Relaxed crystal structures

CuAl2Se3Br (Cm), relaxed in r2SCAN+rVV10:
{"group": "Cm", "cell": {"a": 12.84, "b": 3.852, "c": 6.875, "beta": 98.85}, "sites": [["Cu", "2a", 0, 0, 0], ["Al", "2a", 0.2553, 0, 0.7479], ["Al", "2a", 0.5027, 0, 0.4936], ["Se", "2a", 0.4429, 0, 0.8082], ["Se", "2a", 0.6951, 0, 0.5472], ["Se", "2a", 0.9406, 0, 0.3093], ["Br", "2a", 0.1984, 0, 0.0511]]}

CuAlBr4 (P-42c), relaxed in r2SCAN+rVV10:
{"group": "P-42c", "cell": {"a": 5.619, "c": 10.568}, "sites": [["Cu", "2e", 0, 0, 0], ["Al", "2b", 0.5, 0, 0.25], ["Br", "8n", 0.2651, 0.2478, 0.1266]]}

CuAlCl4 (I-4), relaxed in r2SCAN+rVV10:
{"group": "I-4", "cell": {"a": 5.278, "c": 10.043}, "sites": [["Cu", "2a", 0, 0, 0], ["Al", "2c", 0, 0.5, 0.25], ["Cl", "8g", 0.244, 0.2689, 0.1284]]}

CuAlCl4 (Pc), relaxed in r2SCAN+rVV10:
{"group": "Pn", "cell": {"a": 7.408, "b": 6.279, "c": 6.035, "beta": 89.67}, "sites": [["Cu", "2a", 0.125, 0.8257, 0], ["Al", "2a", 0.3732, 0.3283, -0.0071], ["Cl", "2a", 0.6136, 0.1672, 0.8803], ["Cl", "2a", 0.3674, 0.3243, 0.3497], ["Cl", "2a", 0.1351, 0.1737, 0.8687], ["Cl", "2a", 0.378, 0.6497, 0.8693]]}

CuMgAlCl6 (P1), relaxed in r2SCAN+rVV10:
{"group": "P1", "cell": {"a": 7.299, "b": 7.265, "c": 7.954, "alpha": 103.12, "beta": 103.22, "gamma": 90.29}, "sites": [["Mg", "1a", 0.25, 0.25, 0], ["Mg", "1a", 0.7512, 0.2652, 0.0021], ["Cu", "1a", 0.0384, 0.7957, 0.1543], ["Cu", "1a", 0.4667, 0.7223, 0.8599], ["Al", "1a", 0.3748, 0.1318, 0.4997], ["Al", "1a", 0.8765, 0.6331, 0.5016], ["Cl", "1a", -0.0073, 0.0244, -0.0089], ["Cl", "1a", 0.5062, 0.0283, 0.0087], ["Cl", "1a", 0.0039, 0.4857, -0.009], ["Cl", "1a", 0.4982, 0.4905, 0.0085], ["Cl", "1a", 0.333, 0.3399, 0.3407], ["Cl", "1a", 0.3411, 0.8505, 0.3344], ["Cl", "1a", 0.8379, 0.3445, 0.3403], ["Cl", "1a", 0.8264, 0.831, 0.3337], ["Cl", "1a", 0.1692, 0.1698, 0.659], ["Cl", "1a", 0.6596, 0.1743, 0.6606], ["Cl", "1a", 0.6741, 0.671, 0.6626], ["Cl", "1a", 0.1599, 0.6747, 0.6611]]}

CuAl2Cl7 (P-421m), relaxed in r2SCAN+rVV10:
{"group": "P-42_1m", "cell": {"a": 9.557, "c": 6.076}, "sites": [["Cu", "2a", 0, 0, 0], ["Al", "4e", 0.1503, 0.3497, 0.8828], ["Cl", "2c", 0.5, 0, 0.2814], ["Cl", "4e", 0.1413, 0.3587, 0.225], ["Cl", "8f", 0.0908, 0.1532, 0.7419]]}

Cs2CuAlCl6 (I-42m), relaxed in r2SCAN+rVV10:
{"group": "I-42m", "cell": {"a": 7.209, "c": 13.367}, "sites": [["Cs", "4d", 0, 0.5, 0.25], ["Cu", "2b", 0, 0, 0.5], ["Al", "2a", 0, 0, 0], ["Cl", "8i", 0.1765, 0.1765, 0.086], ["Cl", "4e", 0, 0, 0.3411]]}

CuAlCl4 (P3121), relaxed in r2SCAN+rVV10:
{"group": "P3_121", "cell": {"a": 5.952, "c": 14.223}, "sites": [["Cu", "3a", 0.456, 0, "1/3"], ["Al", "3b", 0.4422, 0, "5/6"], ["Cl", "6c", 0.3675, 0.3258, 0.3781], ["Cl", "6c", 0.3786, 0.32, 0.8626]]}
